Relaxed surfaces of Hf3GeN2 (P63/mmc)

Miller indices refer to the conventional cell with roughly a = 3.2 Å, c = 19.1 Å. A slab's termination, or an adsorbate's site, needn't be the most stable one. Unless it was free, the lattice is the bulk crystal's, which may come from another functional.

A (10-10) slab (8 Ge, 24 Hf and 16 N atoms), relaxed in RPBE with the first 32 atoms held:
48
Lattice="3.2182 0 0 0 19.2648 0 0 0 28.9351" pbc="T T F"
Hf 0 2.649 11.216
Hf 0 6.983 11.216
N 0 10.935 11.216
N 0 17.962 11.216
N 1.609 1.302 12.145
N 1.609 8.33 12.145
Hf 1.609 12.282 12.145
Hf 1.609 16.615 12.145
Hf 0 0 13.074
Ge 0 4.816 13.074
Hf 0 9.632 13.074
Ge 0 14.449 13.074
Hf 1.609 2.649 14.003
Hf 1.609 6.983 14.003
N 1.609 10.935 14.003
N 1.609 17.962 14.003
N 0 1.302 14.932
N 0 8.33 14.932
Hf 0 12.282 14.932
Hf 0 16.615 14.932
Hf 1.609 0 15.861
Ge 1.609 4.816 15.861
Hf 1.609 9.632 15.861
Ge 1.609 14.449 15.861
Hf 0 2.649 16.79
Hf 0 6.983 16.79
N 0 10.935 16.79
N 0 17.962 16.79
N 1.609 1.302 17.719
N 1.609 8.33 17.719
Hf 1.609 12.282 17.719
Hf 1.609 16.615 17.719
Ge 0 4.816 7.642
Hf 1.609 2.625 8.578
Hf 1.609 7.007 8.578
N 0 1.228 9.268
N 0 8.405 9.268
Ge 1.609 4.816 10.274
Hf 1.609 0.09 10.366
Hf 1.609 9.543 10.366
Hf 0 9.722 18.57
Hf 0 19.175 18.57
Ge 0 14.449 18.661
N 1.609 10.86 19.667
N 1.609 18.037 19.667
Hf 0 12.257 20.357
Hf 0 16.64 20.357
Ge 1.609 14.449 21.293

A (10-10) slab (8 Ge, 24 Hf and 16 N atoms), relaxed in RPBE with the first 24 atoms held:
48
Lattice="3.2182 0 0 0 19.2648 0 0 0 28.9351" pbc="T T F"
Ge 0 4.816 6.392
Hf 1.609 2.625 7.328
Hf 1.609 7.007 7.328
N 0 1.228 8.018
N 0 8.405 8.018
Ge 1.609 4.816 9.024
Hf 1.609 0.09 9.116
Hf 1.609 9.543 9.116
Hf 0 2.649 9.966
Hf 0 6.983 9.966
N 0 10.935 9.966
N 0 17.962 9.966
N 1.609 1.302 10.895
N 1.609 8.33 10.895
Hf 1.609 12.282 10.895
Hf 1.609 16.615 10.895
Hf 0 0 11.824
Ge 0 4.816 11.824
Hf 0 9.632 11.824
Ge 0 14.449 11.824
Hf 1.609 2.649 12.753
Hf 1.609 6.983 12.753
N 1.609 10.935 12.753
N 1.609 17.962 12.753
N 0 1.352 13.745
N 0 8.28 13.745
Hf 0 12.272 13.704
Hf 0 16.625 13.704
Hf 1.609 0.001 14.58
Hf 1.609 9.631 14.58
Ge 1.609 14.449 14.593
Ge 1.609 4.816 14.995
N 0 10.907 15.549
N 0 17.99 15.549
Hf 0 2.569 15.578
Hf 0 7.063 15.578
Hf 1.609 12.283 16.44
Hf 1.609 16.614 16.44
N 1.609 1.305 16.544
N 1.609 8.327 16.544
Hf 0 9.733 17.337
Hf 0 19.164 17.337
Ge 0 14.449 17.381
N 1.609 10.891 18.419
N 1.609 18.007 18.419
Hf 0 12.28 19.093
Hf 0 16.617 19.093
Ge 1.609 14.449 20.037

A (10-10) slab with H added as an adsorbate (16 Ge, 1 H, 48 Hf and 32 N atoms), relaxed in RPBE with the first 48 atoms held:
97
Lattice="6.4364 0 0 0 19.2648 0 0 0 28.9351" pbc="T T F"
Ge 0 4.816 6.392
Ge 3.218 4.816 6.392
Hf 1.609 2.625 7.328
Hf 4.827 2.625 7.328
Hf 1.609 7.007 7.328
Hf 4.827 7.007 7.328
N 0 1.228 8.018
N 3.218 1.228 8.018
N 0 8.405 8.018
N 3.218 8.405 8.018
Ge 1.609 4.816 9.024
Ge 4.827 4.816 9.024
Hf 1.609 0.09 9.116
Hf 4.827 0.09 9.116
Hf 1.609 9.543 9.116
Hf 4.827 9.543 9.116
Hf 0 2.649 9.966
Hf 3.218 2.649 9.966
Hf 0 6.983 9.966
Hf 3.218 6.983 9.966
N 0 10.935 9.966
N 3.218 10.935 9.966
N 0 17.962 9.966
N 3.218 17.962 9.966
N 1.609 1.302 10.895
N 4.827 1.302 10.895
N 1.609 8.33 10.895
N 4.827 8.33 10.895
Hf 1.609 12.282 10.895
Hf 4.827 12.282 10.895
Hf 1.609 16.615 10.895
Hf 4.827 16.615 10.895
Hf 0 0 11.824
Hf 3.218 0 11.824
Ge 0 4.816 11.824
Ge 3.218 4.816 11.824
Hf 0 9.632 11.824
Hf 3.218 9.632 11.824
Ge 0 14.449 11.824
Ge 3.218 14.449 11.824
Hf 1.609 2.649 12.753
Hf 4.827 2.649 12.753
Hf 1.609 6.983 12.753
Hf 4.827 6.983 12.753
N 1.609 10.935 12.753
N 4.827 10.935 12.753
N 1.609 17.962 12.753
N 4.827 17.962 12.753
N 0 8.281 13.746
N 3.218 8.281 13.746
Hf 0 12.273 13.701
Hf 3.218 12.272 13.701
Hf 0 16.627 13.683
Hf 3.218 16.632 13.706
N 3.218 1.348 13.76
N 0 1.36 13.766
Hf 1.609 9.632 14.578
Hf 4.828 9.633 14.578
Ge 1.608 14.458 14.594
Ge 4.829 14.458 14.59
Hf 1.589 19.248 14.607
Hf 4.847 19.248 14.608
Ge 1.61 4.82 14.983
Ge 4.826 4.82 14.984
Hf 0 2.579 15.596
Hf 3.218 2.57 15.572
Hf 0 7.063 15.576
Hf 3.218 7.067 15.578
N 0 10.904 15.551
N 3.219 10.906 15.552
N 0 17.994 15.552
N 3.219 18.006 15.568
Hf 1.608 12.285 16.43
Hf 4.828 12.286 16.43
Hf 1.59 16.646 16.425
Hf 4.846 16.646 16.425
N 1.626 1.308 16.505
N 4.809 1.309 16.505
N 1.609 8.331 16.543
N 4.828 8.331 16.544
Hf 0 9.734 17.336
Hf 3.218 9.74 17.34
Ge 3.218 14.466 17.34
Ge 0.002 14.462 17.368
Hf 3.218 19.184 17.36
Hf 0 0.055 17.54
N 1.611 10.905 18.409
N 4.826 10.906 18.409
N 1.621 17.986 18.407
N 4.814 17.985 18.408
H 0.002 1.258 19.025
Hf 0 12.293 19.076
Hf 3.218 12.319 19.07
Hf 0 16.622 19.083
Hf 3.218 16.591 19.077
Ge 1.586 14.459 20.031
Ge 4.85 14.459 20.035

A (10-10) slab with H added as an adsorbate (16 Ge, 1 H, 48 Hf and 32 N atoms), relaxed in RPBE with the first 48 atoms held:
97
Lattice="6.4364 0 0 0 19.2648 0 0 0 28.9351" pbc="T T F"
Ge 0 4.816 6.392
Ge 3.218 4.816 6.392
Hf 1.609 2.625 7.328
Hf 4.827 2.625 7.328
Hf 1.609 7.007 7.328
Hf 4.827 7.007 7.328
N 0 1.228 8.018
N 3.218 1.228 8.018
N 0 8.405 8.018
N 3.218 8.405 8.018
Ge 1.609 4.816 9.024
Ge 4.827 4.816 9.024
Hf 1.609 0.09 9.116
Hf 4.827 0.09 9.116
Hf 1.609 9.543 9.116
Hf 4.827 9.543 9.116
Hf 0 2.649 9.966
Hf 3.218 2.649 9.966
Hf 0 6.983 9.966
Hf 3.218 6.983 9.966
N 0 10.935 9.966
N 3.218 10.935 9.966
N 0 17.962 9.966
N 3.218 17.962 9.966
N 1.609 1.302 10.895
N 4.827 1.302 10.895
N 1.609 8.33 10.895
N 4.827 8.33 10.895
Hf 1.609 12.282 10.895
Hf 4.827 12.282 10.895
Hf 1.609 16.615 10.895
Hf 4.827 16.615 10.895
Hf 0 0 11.824
Hf 3.218 0 11.824
Ge 0 4.816 11.824
Ge 3.218 4.816 11.824
Hf 0 9.632 11.824
Hf 3.218 9.632 11.824
Ge 0 14.449 11.824
Ge 3.218 14.449 11.824
Hf 1.609 2.649 12.753
Hf 4.827 2.649 12.753
Hf 1.609 6.983 12.753
Hf 4.827 6.983 12.753
N 1.609 10.935 12.753
N 4.827 10.935 12.753
N 1.609 17.962 12.753
N 4.827 17.962 12.753
N 0 1.347 13.744
N 3.218 1.347 13.744
N 0.002 8.285 13.749
N 3.216 8.285 13.749
Hf 0.001 12.273 13.712
Hf 3.217 12.273 13.712
Hf 0.001 16.62 13.712
Hf 3.217 16.62 13.712
Hf 1.609 9.646 14.587
Hf 4.827 9.645 14.58
Ge 1.609 14.445 14.616
Ge 4.827 14.443 14.61
Hf 1.609 19.256 14.575
Hf 4.827 19.256 14.578
Ge 1.609 4.814 14.997
Ge 4.827 4.815 14.981
Hf 3.219 2.565 15.572
Hf 6.436 2.565 15.572
Hf 0 7.058 15.57
Hf 3.218 7.058 15.57
N 3.219 10.928 15.568
N 6.435 10.928 15.568
N 0.002 17.978 15.556
N 3.216 17.978 15.556
N 1.609 1.308 16.534
N 4.827 1.309 16.535
N 1.609 8.327 16.526
N 4.827 8.32 16.543
Hf 1.609 12.298 16.48
Hf 4.827 12.293 16.467
Hf 1.609 16.585 16.459
Hf 4.827 16.589 16.451
Hf 3.221 9.727 17.324
Hf 6.434 9.727 17.324
Hf 0.001 19.166 17.331
Hf 3.217 19.166 17.331
Ge 3.249 14.4 17.511
Ge 6.406 14.4 17.511
N 1.609 10.861 18.309
N 4.827 10.903 18.449
N 1.609 18.018 18.414
N 4.827 18.027 18.42
Hf 3.226 16.646 19.089
Hf 6.428 16.646 19.089
Hf 0.073 12.177 19.261
Hf 3.145 12.177 19.261
Ge 1.609 14.513 20.036
Ge 4.827 14.417 20.075
H 1.609 11.685 20.602

A (10-10) slab with N added as an adsorbate (16 Ge, 48 Hf and 33 N atoms), relaxed in RPBE with the first 48 atoms held:
97
Lattice="6.4364 0 0 0 19.2648 0 0 0 28.9351" pbc="T T F"
Ge 0 4.816 6.392
Ge 3.218 4.816 6.392
Hf 1.609 2.625 7.328
Hf 4.827 2.625 7.328
Hf 1.609 7.007 7.328
Hf 4.827 7.007 7.328
N 0 1.228 8.018
N 3.218 1.228 8.018
N 0 8.405 8.018
N 3.218 8.405 8.018
Ge 1.609 4.816 9.024
Ge 4.827 4.816 9.024
Hf 1.609 0.09 9.116
Hf 4.827 0.09 9.116
Hf 1.609 9.543 9.116
Hf 4.827 9.543 9.116
Hf 0 2.649 9.966
Hf 3.218 2.649 9.966
Hf 0 6.983 9.966
Hf 3.218 6.983 9.966
N 0 10.935 9.966
N 3.218 10.935 9.966
N 0 17.962 9.966
N 3.218 17.962 9.966
N 1.609 1.302 10.895
N 4.827 1.302 10.895
N 1.609 8.33 10.895
N 4.827 8.33 10.895
Hf 1.609 12.282 10.895
Hf 4.827 12.282 10.895
Hf 1.609 16.615 10.895
Hf 4.827 16.615 10.895
Hf 0 0 11.824
Hf 3.218 0 11.824
Ge 0 4.816 11.824
Ge 3.218 4.816 11.824
Hf 0 9.632 11.824
Hf 3.218 9.632 11.824
Ge 0 14.449 11.824
Ge 3.218 14.449 11.824
Hf 1.609 2.649 12.753
Hf 4.827 2.649 12.753
Hf 1.609 6.983 12.753
Hf 4.827 6.983 12.753
N 1.609 10.935 12.753
N 4.827 10.935 12.753
N 1.609 17.962 12.753
N 4.827 17.962 12.753
N 3.219 1.352 13.745
N 6.436 1.352 13.745
N 0.002 8.287 13.748
N 3.217 8.287 13.748
Hf 0 12.269 13.708
Hf 3.218 12.269 13.708
Hf 0 16.624 13.707
Hf 3.218 16.624 13.707
Hf 1.609 -0.001 14.577
Hf 1.609 9.644 14.59
Hf 4.827 9.643 14.583
Ge 1.609 14.448 14.608
Ge 4.827 14.444 14.596
Hf 4.827 19.261 14.579
Ge 1.609 4.816 14.992
Ge 4.827 4.816 14.989
Hf 3.219 2.568 15.574
Hf 6.435 2.568 15.574
Hf 0 7.06 15.571
Hf 3.218 7.06 15.571
N 3.221 10.921 15.558
N 6.434 10.921 15.558
N 0.001 17.984 15.558
N 3.217 17.984 15.558
Hf 4.827 12.296 16.443
Hf 1.609 16.605 16.448
Hf 4.827 16.597 16.433
N 1.609 1.309 16.537
N 4.827 1.307 16.539
N 1.609 8.333 16.533
N 4.827 8.33 16.544
Hf 1.609 12.303 16.465
Hf 3.223 9.737 17.331
Hf 6.431 9.737 17.331
Hf 0.005 19.166 17.336
Hf 3.213 19.166 17.336
Ge 0.001 14.43 17.444
Ge 3.217 14.43 17.444
N 1.609 10.892 18.34
N 4.827 10.891 18.422
N 1.609 18.016 18.415
N 4.827 18.007 18.407
Hf 3.236 16.632 19.098
Hf 6.419 16.632 19.098
Hf 0.051 12.293 19.174
Hf 3.167 12.293 19.174
Ge 4.827 14.528 20.067
Ge 1.609 14.654 20.328
N 1.609 12.794 20.528

A (10-10) slab with N added as an adsorbate (16 Ge, 48 Hf and 33 N atoms), relaxed in RPBE with the first 48 atoms held:
97
Lattice="6.4364 0 0 0 19.2648 0 0 0 28.9351" pbc="T T F"
Ge 0 4.816 6.392
Ge 3.218 4.816 6.392
Hf 1.609 2.625 7.328
Hf 4.827 2.625 7.328
Hf 1.609 7.007 7.328
Hf 4.827 7.007 7.328
N 0 1.228 8.018
N 3.218 1.228 8.018
N 0 8.405 8.018
N 3.218 8.405 8.018
Ge 1.609 4.816 9.024
Ge 4.827 4.816 9.024
Hf 1.609 0.09 9.116
Hf 4.827 0.09 9.116
Hf 1.609 9.543 9.116
Hf 4.827 9.543 9.116
Hf 0 2.649 9.966
Hf 3.218 2.649 9.966
Hf 0 6.983 9.966
Hf 3.218 6.983 9.966
N 0 10.935 9.966
N 3.218 10.935 9.966
N 0 17.962 9.966
N 3.218 17.962 9.966
N 1.609 1.302 10.895
N 4.827 1.302 10.895
N 1.609 8.33 10.895
N 4.827 8.33 10.895
Hf 1.609 12.282 10.895
Hf 4.827 12.282 10.895
Hf 1.609 16.615 10.895
Hf 4.827 16.615 10.895
Hf 0 0 11.824
Hf 3.218 0 11.824
Ge 0 4.816 11.824
Ge 3.218 4.816 11.824
Hf 0 9.632 11.824
Hf 3.218 9.632 11.824
Ge 0 14.449 11.824
Ge 3.218 14.449 11.824
Hf 1.609 2.649 12.753
Hf 4.827 2.649 12.753
Hf 1.609 6.983 12.753
Hf 4.827 6.983 12.753
N 1.609 10.935 12.753
N 4.827 10.935 12.753
N 1.609 17.962 12.753
N 4.827 17.962 12.753
N 0 1.345 13.726
N 3.218 1.33 13.708
N 0 8.287 13.726
N 3.218 8.301 13.708
Hf 0 12.262 13.704
Hf 3.218 12.273 13.707
Hf 0 16.634 13.704
Hf 3.218 16.623 13.707
Hf 1.602 0.021 14.574
Hf 4.834 0.02 14.574
Hf 1.602 9.611 14.574
Hf 4.834 9.611 14.574
Ge 1.598 14.448 14.597
Ge 4.837 14.448 14.595
Ge 1.731 4.815 14.801
Ge 4.706 4.815 14.8
Hf 3.219 2.537 15.529
Hf 3.219 7.094 15.528
N 3.218 10.893 15.548
N 3.218 18.003 15.549
Hf 0 2.686 15.614
Hf 0 6.944 15.613
N 0 10.892 15.554
N 0 18.004 15.555
N 0 4.815 16.004
Hf 1.609 12.267 16.433
Hf 4.828 12.266 16.435
Hf 1.609 16.63 16.434
Hf 4.828 16.63 16.435
N 1.599 1.336 16.538
N 4.838 1.337 16.538
N 1.599 8.296 16.537
N 4.838 8.295 16.538
Hf 0 9.698 17.331
Hf 3.218 9.723 17.337
Hf 0 19.197 17.332
Hf 3.218 19.172 17.338
Ge -0.001 14.448 17.353
Ge 3.217 14.448 17.352
N 1.611 10.875 18.409
N 4.826 10.876 18.408
N 1.611 18.019 18.408
N 4.826 18.018 18.408
Hf 0 12.264 19.075
Hf 3.218 12.288 19.074
Hf 0.001 16.632 19.075
Hf 3.218 16.607 19.075
Ge 1.584 14.448 20.003
Ge 4.854 14.448 20.005

A (10-10) slab (16 Ge, 48 Hf and 32 N atoms), relaxed in RPBE with the first 48 atoms held:
96
Lattice="6.4364 0 0 0 19.2648 0 0 0 28.9351" pbc="T T F"
Ge 0 4.816 6.392
Ge 3.218 4.816 6.392
Hf 1.609 2.625 7.328
Hf 4.827 2.625 7.328
Hf 1.609 7.007 7.328
Hf 4.827 7.007 7.328
N 0 1.228 8.018
N 3.218 1.228 8.018
N 0 8.405 8.018
N 3.218 8.405 8.018
Ge 1.609 4.816 9.024
Ge 4.827 4.816 9.024
Hf 1.609 0.09 9.116
Hf 4.827 0.09 9.116
Hf 1.609 9.543 9.116
Hf 4.827 9.543 9.116
Hf 0 2.649 9.966
Hf 3.218 2.649 9.966
Hf 0 6.983 9.966
Hf 3.218 6.983 9.966
N 0 10.935 9.966
N 3.218 10.935 9.966
N 0 17.962 9.966
N 3.218 17.962 9.966
N 1.609 1.302 10.895
N 4.827 1.302 10.895
N 1.609 8.33 10.895
N 4.827 8.33 10.895
Hf 1.609 12.282 10.895
Hf 4.827 12.282 10.895
Hf 1.609 16.615 10.895
Hf 4.827 16.615 10.895
Hf 0 0 11.824
Hf 3.218 0 11.824
Ge 0 4.816 11.824
Ge 3.218 4.816 11.824
Hf 0 9.632 11.824
Hf 3.218 9.632 11.824
Ge 0 14.449 11.824
Ge 3.218 14.449 11.824
Hf 1.609 2.649 12.753
Hf 4.827 2.649 12.753
Hf 1.609 6.983 12.753
Hf 4.827 6.983 12.753
N 1.609 10.935 12.753
N 4.827 10.935 12.753
N 1.609 17.962 12.753
N 4.827 17.962 12.753
N 0 1.353 13.745
N 3.218 1.353 13.745
N 0 8.28 13.746
N 3.218 8.28 13.746
Hf 0 12.27 13.701
Hf 3.218 12.27 13.701
Hf 0 16.628 13.702
Hf 3.218 16.628 13.702
Hf 1.609 0.001 14.579
Hf 4.827 0.002 14.578
Hf 1.609 9.632 14.579
Hf 4.827 9.632 14.579
Ge 1.609 14.449 14.586
Ge 4.827 14.449 14.591
Ge 1.609 4.818 15.006
Ge 4.827 4.818 15.007
Hf 0 2.571 15.578
Hf 3.218 2.571 15.578
Hf 0 7.064 15.58
Hf 3.218 7.064 15.58
N 0 10.905 15.553
N 3.218 10.905 15.553
N -0.001 17.992 15.553
N 3.219 17.992 15.553
Hf 1.609 12.285 16.435
Hf 4.827 12.285 16.435
Hf 1.609 16.614 16.436
Hf 4.827 16.614 16.435
N 1.609 1.303 16.545
N 4.827 1.303 16.546
N 1.609 8.333 16.546
N 4.827 8.332 16.547
Hf 0 9.735 17.339
Hf 3.218 9.735 17.339
Hf 0 19.164 17.338
Hf 3.218 19.164 17.338
Ge 0 14.45 17.372
Ge 3.218 14.45 17.372
N 1.609 10.901 18.416
N 4.827 10.901 18.417
N 1.609 17.999 18.415
N 4.827 17.999 18.416
Hf 0 12.295 19.087
Hf 3.218 12.295 19.087
Hf 0 16.605 19.088
Hf 3.218 16.605 19.088
Ge 1.609 14.45 20.041
Ge 4.827 14.45 20.044
